Relaxed surfaces of TaAlMn (Cmcm)

Miller indices refer to the conventional cell with roughly a = 4.9 Å, b = 8.8 Å, c = 8.3 Å. A slab's termination, or an adsorbate's site, needn't be the most stable one. Unless it was free, the lattice is the bulk crystal's, which may come from another functional.

A (001) slab (16 Al, 16 Mn and 16 Ta atoms), relaxed in RPBE with the first 24 atoms held:
48
Lattice="5.0274 0 0 0.0899 8.6327 0 0 0 29.7936" pbc="T T F"
Al 1.265 3.585 6.079
Al 3.823 7.902 6.079
Mn 0.048 1.438 6.292
Mn 3.82 3.604 6.293
Mn 2.607 5.754 6.292
Mn 1.351 7.92 6.293
Ta 2.57 1.465 7.693
Ta 0.101 5.782 7.693
Al 2.52 4.298 8.285
Al 5.079 8.614 8.285
Ta 5.045 2.886 8.775
Ta 2.576 7.203 8.775
Mn 3.788 0.72 10.309
Al 1.35 0.77 10.309
Mn 2.579 2.879 10.309
Mn 1.32 5.036 10.309
Al 3.908 5.087 10.309
Mn 0.11 7.195 10.309
Ta 5.031 2.871 11.849
Ta 2.563 7.187 11.849
Al 0 0 12.363
Al 2.559 4.316 12.363
Ta 2.555 1.446 12.876
Ta 0.086 5.762 12.876
Mn 5.009 1.437 14.419
Al 1.204 3.546 14.409
Mn 3.794 3.603 14.422
Mn 2.54 5.753 14.419
Mn 1.325 7.92 14.422
Al 3.763 7.863 14.409
Ta 2.548 1.448 15.948
Ta 0.079 5.764 15.948
Al 2.528 4.3 16.475
Al 5.087 8.617 16.475
Ta 5.031 2.874 16.973
Ta 2.562 7.19 16.973
Al 1.326 0.757 18.483
Al 3.885 5.073 18.483
Mn 3.801 0.723 18.566
Mn 2.553 2.907 18.581
Mn 1.332 5.039 18.566
Mn 0.084 7.223 18.581
Ta 0.097 2.915 19.963
Ta 2.656 7.232 19.963
Ta 2.681 1.534 20.697
Ta 0.212 5.85 20.697
Al 0.13 0.081 20.863
Al 2.688 4.397 20.863

A (001) slab with H added as an adsorbate (32 Al, 1 H, 32 Mn and 32 Ta atoms, net moment 0.4 μB), relaxed in RPBE with the first 48 atoms held:
97
Lattice="-4.9375 8.6327 0 -5.1173 -8.6327 0 0 0 29.7936" pbc="T T F"
Al -3.853 -5.047 6.079
Al -6.321 -0.731 6.079
Al -1.294 -0.731 6.079
Al -3.763 3.585 6.079
Mn -5.069 -7.195 6.292
Mn -6.325 -5.029 6.293
Mn -7.538 -2.879 6.292
Mn -2.511 -2.879 6.292
Mn -8.793 -0.713 6.293
Mn -3.766 -0.713 6.293
Mn -4.979 1.438 6.292
Mn -6.235 3.604 6.293
Ta -5.016 -2.851 7.693
Ta -7.485 1.465 7.693
Ta -2.457 1.465 7.693
Ta -4.926 5.782 7.693
Al -2.597 -4.335 8.285
Al -5.066 -0.019 8.285
Al -0.039 -0.019 8.285
Al -2.507 4.298 8.285
Ta -5.1 -5.746 8.775
Ta -7.569 -1.43 8.775
Ta -2.541 -1.43 8.775
Ta -5.01 2.886 8.775
Mn -3.798 -3.597 10.309
Al -6.236 -3.546 10.309
Mn -5.007 -1.438 10.309
Mn -6.266 0.72 10.309
Mn -1.239 0.72 10.309
Al -8.705 0.77 10.309
Al -3.678 0.77 10.309
Mn -7.476 2.879 10.309
Mn -2.449 2.879 10.309
Mn -3.708 5.036 10.309
Al -6.147 5.087 10.309
Mn -4.917 7.195 10.309
Ta -5.113 -5.762 11.849
Ta -7.582 -1.446 11.849
Ta -2.555 -1.446 11.849
Ta -5.024 2.871 11.849
Al -2.559 -4.316 12.363
Al -5.027 0 12.363
Al 0 0 12.363
Al -2.469 4.316 12.363
Ta -5.031 -2.871 12.876
Ta -7.5 1.446 12.876
Ta -2.473 1.446 12.876
Ta -4.941 5.762 12.876
Mn -5.137 -7.194 14.415
Al -3.912 -5.087 14.409
Mn -6.35 -5.029 14.423
Mn -7.604 -2.879 14.419
Mn -2.578 -2.879 14.416
Al -6.381 -0.769 14.409
Al -1.354 -0.77 14.408
Mn -8.819 -0.714 14.419
Mn -3.792 -0.713 14.42
Mn -5.045 1.438 14.418
Al -3.822 3.547 14.41
Mn -6.26 3.603 14.421
Ta -5.036 -2.867 15.941
Ta -2.478 1.448 15.947
Ta -4.946 5.765 15.947
Ta -7.504 1.448 15.952
Al -2.585 -4.334 16.474
Al -5.058 -0.01 16.474
Al -0.023 -0.011 16.47
Al -2.502 4.301 16.477
Ta -5.113 -5.757 16.971
Ta -7.581 -1.441 16.971
Ta -2.557 -1.442 16.968
Ta -5.021 2.877 16.979
Al -6.26 -3.555 18.482
Mn -3.788 -3.593 18.549
Al -8.729 0.761 18.492
Al -3.706 0.767 18.482
Al -6.169 5.072 18.481
Mn -5.019 -1.418 18.561
Mn -6.253 0.721 18.569
Mn -1.231 0.708 18.553
Mn -7.49 2.906 18.582
Mn -2.456 2.904 18.579
Mn -3.693 5.037 18.571
Mn -4.95 7.225 18.567
Ta -5.021 -5.718 19.964
Ta -7.493 -1.391 19.963
Ta -2.474 -1.403 19.966
Ta -4.96 2.909 20.002
Ta -4.914 -2.785 20.701
Ta -7.387 1.529 20.742
Ta -2.338 1.532 20.683
Ta -4.808 5.864 20.679
Al -4.902 0.031 20.834
Al -7.417 4.422 20.833
Al -7.466 -4.241 20.857
Al -9.922 0.084 20.856
H -5.91 2.439 21.596

A (001) slab with H added as an adsorbate (32 Al, 1 H, 32 Mn and 32 Ta atoms, net moment 0.1 μB), relaxed in RPBE with the first 48 atoms held:
97
Lattice="-4.9375 8.6327 0 -5.1173 -8.6327 0 0 0 29.7936" pbc="T T F"
Al -7.449 -4.235 6.424
Al -9.918 0.081 6.424
Al -4.891 0.081 6.424
Al -7.36 4.398 6.424
Ta -4.895 -2.781 6.592
Ta -7.364 1.536 6.592
Ta -2.336 1.536 6.592
Ta -4.805 5.852 6.592
Ta -5.012 -5.716 7.323
Ta -7.481 -1.4 7.323
Ta -2.453 -1.4 7.323
Ta -4.922 2.917 7.323
Mn -3.777 -3.595 8.728
Mn -5.027 -1.408 8.714
Mn -6.246 0.722 8.728
Mn -1.218 0.722 8.728
Mn -7.495 2.909 8.714
Mn -2.468 2.909 8.714
Mn -3.687 5.038 8.728
Mn -4.937 7.225 8.714
Al -6.252 -3.558 8.799
Al -8.72 0.758 8.799
Al -3.693 0.758 8.799
Al -6.162 5.074 8.799
Ta -5.113 -5.762 10.309
Ta -7.582 -1.446 10.309
Ta -2.555 -1.446 10.309
Ta -5.024 2.871 10.309
Al -2.559 -4.316 10.822
Al -5.027 0 10.822
Al 0 0 10.822
Al -2.469 4.316 10.822
Ta -5.031 -2.871 11.336
Ta -7.5 1.446 11.336
Ta -2.473 1.446 11.336
Ta -4.941 5.762 11.336
Mn -5.137 -7.195 12.876
Al -3.908 -5.087 12.876
Mn -6.347 -5.036 12.876
Mn -7.606 -2.879 12.876
Mn -2.579 -2.879 12.876
Al -6.377 -0.77 12.876
Al -1.35 -0.77 12.876
Mn -8.816 -0.72 12.876
Mn -3.788 -0.72 12.876
Mn -5.047 1.438 12.876
Al -3.818 3.546 12.876
Mn -6.257 3.597 12.876
Ta -5.03 -2.872 14.413
Ta -7.499 1.444 14.412
Ta -2.473 1.444 14.412
Ta -4.94 5.761 14.412
Al -2.56 -4.319 14.93
Al -5.03 -0.001 14.931
Al -0.001 0 14.929
Al -2.47 4.316 14.927
Ta -5.118 -5.762 15.442
Ta -7.588 -1.445 15.443
Ta -2.56 -1.446 15.444
Ta -5.027 2.871 15.442
Mn -3.808 -3.587 16.969
Al -6.243 -3.546 16.985
Mn -5.002 -1.453 16.976
Mn -6.276 0.728 16.977
Mn -1.248 0.731 16.972
Al -8.71 0.77 16.992
Al -3.682 0.77 16.991
Mn -7.47 2.861 16.979
Mn -2.445 2.863 16.969
Mn -3.718 5.045 16.967
Al -6.152 5.088 16.989
Mn -4.915 7.182 16.974
Ta -5.105 -5.748 18.51
Ta -7.573 -1.431 18.51
Ta -2.54 -1.43 18.514
Ta -5.012 2.886 18.502
Al -2.611 -4.336 18.995
Al -5.072 -0.026 19
Al -0.044 -0.02 19.001
Al -2.523 4.289 18.991
Ta -5.037 -2.86 19.574
Ta -7.48 1.469 19.633
Ta -2.466 1.465 19.603
Ta -4.932 5.777 19.599
Mn -5.089 -7.177 20.99
Mn -6.343 -5.016 20.991
Mn -7.563 -2.885 20.983
Mn -2.51 -2.862 20.978
Mn -8.784 -0.701 20.993
Mn -3.752 -0.697 20.995
Mn -4.973 1.419 20.99
Mn -6.25 3.646 20.988
Al -3.879 -5.012 21.194
Al -6.301 -0.775 21.201
Al -1.282 -0.727 21.216
Al -3.785 3.574 21.199
H -6.611 1.972 21.428

A (001) slab with H added as an adsorbate (32 Al, 1 H, 32 Mn and 32 Ta atoms, net moment 1.3 μB), relaxed in RPBE with the first 48 atoms held:
97
Lattice="-4.9375 8.6327 0 -5.1173 -8.6327 0 0 0 29.7936" pbc="T T F"
Al -7.449 -4.235 6.424
Al -9.918 0.081 6.424
Al -4.891 0.081 6.424
Al -7.36 4.398 6.424
Ta -4.895 -2.781 6.592
Ta -7.364 1.536 6.592
Ta -2.336 1.536 6.592
Ta -4.805 5.852 6.592
Ta -5.012 -5.716 7.323
Ta -7.481 -1.4 7.323
Ta -2.453 -1.4 7.323
Ta -4.922 2.917 7.323
Mn -3.777 -3.595 8.728
Mn -5.027 -1.408 8.714
Mn -6.246 0.722 8.728
Mn -1.218 0.722 8.728
Mn -7.495 2.909 8.714
Mn -2.468 2.909 8.714
Mn -3.687 5.038 8.728
Mn -4.937 7.225 8.714
Al -6.252 -3.558 8.799
Al -8.72 0.758 8.799
Al -3.693 0.758 8.799
Al -6.162 5.074 8.799
Ta -5.113 -5.762 10.309
Ta -7.582 -1.446 10.309
Ta -2.555 -1.446 10.309
Ta -5.024 2.871 10.309
Al -2.559 -4.316 10.822
Al -5.027 0 10.822
Al 0 0 10.822
Al -2.469 4.316 10.822
Ta -5.031 -2.871 11.336
Ta -7.5 1.446 11.336
Ta -2.473 1.446 11.336
Ta -4.941 5.762 11.336
Mn -5.137 -7.195 12.876
Al -3.908 -5.087 12.876
Mn -6.347 -5.036 12.876
Mn -7.606 -2.879 12.876
Mn -2.579 -2.879 12.876
Al -6.377 -0.77 12.876
Al -1.35 -0.77 12.876
Mn -8.816 -0.72 12.876
Mn -3.788 -0.72 12.876
Mn -5.047 1.438 12.876
Al -3.818 3.546 12.876
Mn -6.257 3.597 12.876
Ta -5.028 -2.872 14.412
Ta -7.496 1.445 14.414
Ta -2.471 1.445 14.412
Ta -4.939 5.76 14.41
Al -7.584 -4.318 14.926
Al -2.559 -4.316 14.93
Al -5.026 -0.002 14.93
Al 0 0 14.929
Ta -5.117 -5.761 15.442
Ta -7.586 -1.447 15.444
Ta -2.558 -1.446 15.442
Ta -5.027 2.87 15.444
Mn -3.803 -3.587 16.975
Al -6.24 -3.548 16.985
Mn -5.001 -1.453 16.978
Mn -6.27 0.727 16.975
Mn -1.246 0.73 16.97
Al -8.705 0.772 16.987
Al -3.68 0.772 16.992
Mn -7.471 2.869 16.978
Mn -2.44 2.863 16.965
Mn -3.715 5.042 16.964
Al -6.148 5.087 16.992
Mn -4.909 7.178 16.971
Ta -5.104 -5.752 18.511
Ta -7.57 -1.431 18.511
Ta -2.543 -1.431 18.506
Ta -5.016 2.883 18.512
Al -2.601 -4.331 19.009
Al -5.062 -0.026 19.009
Al -0.043 -0.023 18.991
Al -2.526 4.284 18.989
Ta -5.023 -2.858 19.577
Ta -2.473 1.449 19.596
Ta -7.492 1.46 19.592
Ta -4.938 5.78 19.604
Mn -5.064 -7.195 20.992
Mn -6.325 -5.026 20.972
Mn -7.544 -2.878 20.97
Mn -2.553 -2.85 20.996
Mn -3.757 -0.759 21.002
Mn -8.789 -0.717 20.985
Mn -4.967 1.423 21.009
Mn -6.24 3.636 21.009
Al -3.852 -5.038 21.205
Al -6.316 -0.735 21.196
Al -1.289 -0.735 21.175
Al -3.762 3.582 21.212
H -3.372 -1.934 22.197

A (001) slab with S added as an adsorbate (32 Al, 32 Mn, 1 S and 32 Ta atoms, net moment 0.1 μB), relaxed in RPBE with the first 48 atoms held:
97
Lattice="-4.9375 8.6327 0 -5.1173 -8.6327 0 0 0 29.7936" pbc="T T F"
Al -3.853 -5.047 6.079
Al -6.321 -0.731 6.079
Al -1.294 -0.731 6.079
Al -3.763 3.585 6.079
Mn -5.069 -7.195 6.292
Mn -6.325 -5.029 6.293
Mn -7.538 -2.879 6.292
Mn -2.511 -2.879 6.292
Mn -8.793 -0.713 6.293
Mn -3.766 -0.713 6.293
Mn -4.979 1.438 6.292
Mn -6.235 3.604 6.293
Ta -5.016 -2.851 7.693
Ta -7.485 1.465 7.693
Ta -2.457 1.465 7.693
Ta -4.926 5.782 7.693
Al -2.597 -4.335 8.285
Al -5.066 -0.019 8.285
Al -0.039 -0.019 8.285
Al -2.507 4.298 8.285
Ta -5.1 -5.746 8.775
Ta -7.569 -1.43 8.775
Ta -2.541 -1.43 8.775
Ta -5.01 2.886 8.775
Mn -3.798 -3.597 10.309
Al -6.236 -3.546 10.309
Mn -5.007 -1.438 10.309
Mn -6.266 0.72 10.309
Mn -1.239 0.72 10.309
Al -8.705 0.77 10.309
Al -3.678 0.77 10.309
Mn -7.476 2.879 10.309
Mn -2.449 2.879 10.309
Mn -3.708 5.036 10.309
Al -6.147 5.087 10.309
Mn -4.917 7.195 10.309
Ta -5.113 -5.762 11.849
Ta -7.582 -1.446 11.849
Ta -2.555 -1.446 11.849
Ta -5.024 2.871 11.849
Al -2.559 -4.316 12.363
Al -5.027 0 12.363
Al 0 0 12.363
Al -2.469 4.316 12.363
Ta -5.031 -2.871 12.876
Ta -7.5 1.446 12.876
Ta -2.473 1.446 12.876
Ta -4.941 5.762 12.876
Mn -5.13 -7.191 14.415
Al -3.906 -5.082 14.416
Mn -6.343 -5.026 14.418
Mn -7.599 -2.873 14.414
Mn -2.569 -2.878 14.422
Al -6.376 -0.767 14.413
Al -1.347 -0.766 14.411
Mn -8.812 -0.708 14.419
Mn -3.787 -0.712 14.422
Mn -5.041 1.441 14.418
Mn -6.256 3.609 14.425
Al -3.816 3.55 14.41
Ta -2.467 1.454 15.948
Ta -4.934 5.772 15.938
Ta -5.026 -2.859 15.952
Ta -7.494 1.449 15.951
Al -2.587 -4.329 16.487
Al -5.051 -0.011 16.477
Al -0.005 -0.001 16.474
Al -2.474 4.316 16.473
Ta -5.106 -5.756 16.973
Ta -7.565 -1.432 16.99
Ta -2.539 -1.433 16.964
Ta -5.011 2.885 16.963
Al -6.232 -3.557 18.517
Al -8.713 0.786 18.516
Al -3.702 0.761 18.477
Al -6.136 5.099 18.459
Mn -3.669 5.05 18.547
Mn -3.756 -3.61 18.614
Mn -4.998 -1.42 18.581
Mn -6.245 0.747 18.571
Mn -1.227 0.709 18.551
Mn -7.49 2.938 18.623
Mn -2.468 2.904 18.557
Mn -4.904 7.235 18.556
Ta -5.097 -5.754 19.973
Ta -7.43 -1.365 19.967
Ta -2.474 -1.388 19.96
Ta -4.931 2.91 19.963
Ta -2.418 1.487 20.714
Ta -4.748 5.886 20.677
Al -7.492 -4.262 20.832
Ta -4.824 -2.896 20.803
Al -9.959 0.062 20.835
Ta -7.426 1.661 20.798
Al -4.954 0.047 20.853
Al -7.174 4.508 20.873
S -3.951 -5.102 22.138

A (001) slab with S added as an adsorbate (32 Al, 32 Mn, 1 S and 32 Ta atoms, net moment 0.6 μB), relaxed in RPBE with the first 48 atoms held:
97
Lattice="-4.9375 8.6327 0 -5.1173 -8.6327 0 0 0 29.7936" pbc="T T F"
Al -3.853 -5.047 6.079
Al -6.321 -0.731 6.079
Al -1.294 -0.731 6.079
Al -3.763 3.585 6.079
Mn -5.069 -7.195 6.292
Mn -6.325 -5.029 6.293
Mn -7.538 -2.879 6.292
Mn -2.511 -2.879 6.292
Mn -8.793 -0.713 6.293
Mn -3.766 -0.713 6.293
Mn -4.979 1.438 6.292
Mn -6.235 3.604 6.293
Ta -5.016 -2.851 7.693
Ta -7.485 1.465 7.693
Ta -2.457 1.465 7.693
Ta -4.926 5.782 7.693
Al -2.597 -4.335 8.285
Al -5.066 -0.019 8.285
Al -0.039 -0.019 8.285
Al -2.507 4.298 8.285
Ta -5.1 -5.746 8.775
Ta -7.569 -1.43 8.775
Ta -2.541 -1.43 8.775
Ta -5.01 2.886 8.775
Mn -3.798 -3.597 10.309
Al -6.236 -3.546 10.309
Mn -5.007 -1.438 10.309
Mn -6.266 0.72 10.309
Mn -1.239 0.72 10.309
Al -8.705 0.77 10.309
Al -3.678 0.77 10.309
Mn -7.476 2.879 10.309
Mn -2.449 2.879 10.309
Mn -3.708 5.036 10.309
Al -6.147 5.087 10.309
Mn -4.917 7.195 10.309
Ta -5.113 -5.762 11.849
Ta -7.582 -1.446 11.849
Ta -2.555 -1.446 11.849
Ta -5.024 2.871 11.849
Al -2.559 -4.316 12.363
Al -5.027 0 12.363
Al 0 0 12.363
Al -2.469 4.316 12.363
Ta -5.031 -2.871 12.876
Ta -7.5 1.446 12.876
Ta -2.473 1.446 12.876
Ta -4.941 5.762 12.876
Mn -5.137 -7.196 14.422
Al -3.913 -5.088 14.411
Mn -6.353 -5.028 14.424
Mn -7.608 -2.878 14.419
Mn -2.578 -2.882 14.421
Al -6.387 -0.769 14.407
Al -1.354 -0.771 14.413
Mn -8.825 -0.711 14.429
Mn -3.793 -0.716 14.417
Mn -5.05 1.439 14.413
Al -3.825 3.547 14.406
Mn -6.262 3.603 14.423
Ta -5.043 -2.871 15.94
Ta -2.48 1.449 15.942
Ta -7.513 1.444 15.954
Ta -4.95 5.768 15.954
Al -2.582 -4.343 16.48
Al -5.061 -0.014 16.463
Al -0.029 -0.011 16.49
Al -2.511 4.306 16.476
Ta -5.121 -5.757 16.979
Ta -7.588 -1.431 16.983
Ta -2.56 -1.445 16.964
Ta -5.026 2.87 16.958
Mn -3.811 -3.576 18.523
Al -6.28 -3.539 18.475
Al -8.728 0.773 18.528
Al -3.696 0.753 18.459
Al -6.185 5.078 18.501
Mn -5.044 -1.401 18.56
Mn -6.259 0.718 18.552
Mn -1.223 0.717 18.574
Mn -7.502 2.914 18.61
Mn -2.469 2.907 18.566
Mn -3.712 5.039 18.582
Mn -4.947 7.218 18.598
Ta -4.896 2.885 19.926
Ta -5.028 -5.68 19.962
Ta -7.553 -1.378 19.99
Ta -2.481 -1.403 19.96
Ta -5.023 -2.701 20.708
Ta -2.306 1.5 20.665
Al -7.462 -4.221 20.827
Al -2.671 -4.115 20.848
Al -4.93 0.089 20.814
Ta -7.373 1.66 20.778
Ta -4.928 5.779 20.797
Al -9.913 0.047 20.877
S -5.927 3.546 22.127

A (001) slab with S added as an adsorbate (32 Al, 32 Mn, 1 S and 32 Ta atoms, net moment 0.8 μB), relaxed in RPBE with the first 48 atoms held:
97
Lattice="-4.9375 8.6327 0 -5.1173 -8.6327 0 0 0 29.7936" pbc="T T F"
Al -7.449 -4.235 6.424
Al -9.918 0.081 6.424
Al -4.891 0.081 6.424
Al -7.36 4.398 6.424
Ta -4.895 -2.781 6.592
Ta -7.364 1.536 6.592
Ta -2.336 1.536 6.592
Ta -4.805 5.852 6.592
Ta -5.012 -5.716 7.323
Ta -7.481 -1.4 7.323
Ta -2.453 -1.4 7.323
Ta -4.922 2.917 7.323
Mn -3.777 -3.595 8.728
Mn -5.027 -1.408 8.714
Mn -6.246 0.722 8.728
Mn -1.218 0.722 8.728
Mn -7.495 2.909 8.714
Mn -2.468 2.909 8.714
Mn -3.687 5.038 8.728
Mn -4.937 7.225 8.714
Al -6.252 -3.558 8.799
Al -8.72 0.758 8.799
Al -3.693 0.758 8.799
Al -6.162 5.074 8.799
Ta -5.113 -5.762 10.309
Ta -7.582 -1.446 10.309
Ta -2.555 -1.446 10.309
Ta -5.024 2.871 10.309
Al -2.559 -4.316 10.822
Al -5.027 0 10.822
Al 0 0 10.822
Al -2.469 4.316 10.822
Ta -5.031 -2.871 11.336
Ta -7.5 1.446 11.336
Ta -2.473 1.446 11.336
Ta -4.941 5.762 11.336
Mn -5.137 -7.195 12.876
Al -3.908 -5.087 12.876
Mn -6.347 -5.036 12.876
Mn -7.606 -2.879 12.876
Mn -2.579 -2.879 12.876
Al -6.377 -0.77 12.876
Al -1.35 -0.77 12.876
Mn -8.816 -0.72 12.876
Mn -3.788 -0.72 12.876
Mn -5.047 1.438 12.876
Al -3.818 3.546 12.876
Mn -6.257 3.597 12.876
Ta -5.029 -2.871 14.413
Ta -7.496 1.445 14.407
Ta -2.471 1.445 14.412
Ta -4.938 5.76 14.415
Al -7.585 -4.316 14.928
Al -2.558 -4.316 14.932
Al -5.026 -0.001 14.931
Al -0.007 -0.005 14.927
Ta -5.117 -5.762 15.443
Ta -7.582 -1.443 15.441
Ta -2.56 -1.448 15.449
Ta -5.026 2.871 15.445
Mn -3.799 -3.578 16.98
Al -6.238 -3.546 16.983
Mn -4.999 -1.448 16.982
Mn -6.265 0.731 16.974
Mn -1.245 0.729 16.978
Al -8.71 0.765 16.957
Al -3.677 0.773 16.997
Mn -7.48 2.875 16.976
Mn -2.443 2.866 16.973
Mn -3.715 5.047 16.969
Al -6.145 5.082 16.999
Mn -4.917 7.182 16.983
Ta -5.095 -5.751 18.513
Ta -7.566 -1.436 18.523
Ta -2.519 -1.425 18.519
Ta -5.015 2.88 18.517
Al -2.592 -4.344 19.016
Al -5.066 -0.02 19.011
Al -0.018 -0.012 19.012
Al -2.527 4.293 18.996
Ta -7.503 1.446 19.445
Ta -5.019 -2.854 19.56
Ta -2.444 1.474 19.629
Ta -4.932 5.78 19.619
Mn -5.099 -7.134 20.998
Mn -6.364 -5.02 20.986
Mn -7.57 -2.887 20.999
Mn -2.456 -2.869 20.991
Mn -3.717 -0.695 20.984
Mn -8.752 -0.635 21.05
Mn -4.966 1.393 21.03
Mn -6.294 3.544 21.059
Al -3.927 -4.91 21.231
Al -6.232 -0.84 21.237
Al -1.253 -0.717 21.239
Al -3.812 3.572 21.202
S -7.105 1.465 21.986

A (001) slab (32 Al, 32 Mn and 32 Ta atoms), relaxed in RPBE with the first 48 atoms held:
96
Lattice="-4.9375 8.6327 0 -5.1173 -8.6327 0 0 0 29.7936" pbc="T T F"
Al -3.853 -5.047 6.079
Al -6.321 -0.731 6.079
Al -1.294 -0.731 6.079
Al -3.763 3.585 6.079
Mn -5.069 -7.195 6.292
Mn -6.325 -5.029 6.293
Mn -7.538 -2.879 6.292
Mn -2.511 -2.879 6.292
Mn -8.793 -0.713 6.293
Mn -3.766 -0.713 6.293
Mn -4.979 1.438 6.292
Mn -6.235 3.604 6.293
Ta -5.016 -2.851 7.693
Ta -7.485 1.465 7.693
Ta -2.457 1.465 7.693
Ta -4.926 5.782 7.693
Al -2.597 -4.335 8.285
Al -5.066 -0.019 8.285
Al -0.039 -0.019 8.285
Al -2.507 4.298 8.285
Ta -5.1 -5.746 8.775
Ta -7.569 -1.43 8.775
Ta -2.541 -1.43 8.775
Ta -5.01 2.886 8.775
Mn -3.798 -3.597 10.309
Al -6.236 -3.546 10.309
Mn -5.007 -1.438 10.309
Mn -6.266 0.72 10.309
Mn -1.239 0.72 10.309
Al -8.705 0.77 10.309
Al -3.678 0.77 10.309
Mn -7.476 2.879 10.309
Mn -2.449 2.879 10.309
Mn -3.708 5.036 10.309
Al -6.147 5.087 10.309
Mn -4.917 7.195 10.309
Ta -5.113 -5.762 11.849
Ta -7.582 -1.446 11.849
Ta -2.555 -1.446 11.849
Ta -5.024 2.871 11.849
Al -2.559 -4.316 12.363
Al -5.027 0 12.363
Al 0 0 12.363
Al -2.469 4.316 12.363
Ta -5.031 -2.871 12.876
Ta -7.5 1.446 12.876
Ta -2.473 1.446 12.876
Ta -4.941 5.762 12.876
Mn -5.136 -7.196 14.419
Al -3.913 -5.086 14.409
Mn -6.351 -5.03 14.422
Mn -7.604 -2.879 14.418
Mn -2.577 -2.879 14.418
Al -6.382 -0.77 14.409
Al -1.355 -0.77 14.409
Mn -8.82 -0.713 14.422
Mn -3.793 -0.713 14.423
Mn -5.046 1.437 14.419
Al -3.823 3.546 14.409
Mn -6.261 3.603 14.422
Ta -5.038 -2.868 15.947
Ta -7.507 1.448 15.948
Ta -2.48 1.448 15.948
Ta -4.948 5.765 15.947
Al -2.589 -4.331 16.474
Al -5.059 -0.015 16.476
Al -0.031 -0.015 16.475
Al -2.499 4.302 16.475
Ta -5.114 -5.759 16.972
Ta -7.583 -1.442 16.973
Ta -2.555 -1.441 16.972
Ta -5.023 2.874 16.973
Al -6.261 -3.559 18.483
Al -8.729 0.758 18.484
Al -3.702 0.758 18.484
Al -6.171 5.075 18.484
Mn -3.786 -3.596 18.563
Mn -5.033 -1.411 18.579
Mn -6.255 0.72 18.566
Mn -1.228 0.72 18.565
Mn -7.502 2.906 18.577
Mn -2.475 2.906 18.579
Mn -3.696 5.036 18.565
Mn -4.942 7.222 18.579
Ta -5.023 -5.718 19.963
Ta -7.493 -1.402 19.965
Ta -2.466 -1.401 19.965
Ta -4.935 2.913 19.965
Ta -4.907 -2.783 20.697
Ta -7.375 1.533 20.698
Ta -2.35 1.533 20.697
Ta -4.818 5.85 20.697
Al -7.459 -4.237 20.861
Al -9.928 0.08 20.862
Al -4.901 0.078 20.861
Al -7.37 4.395 20.862
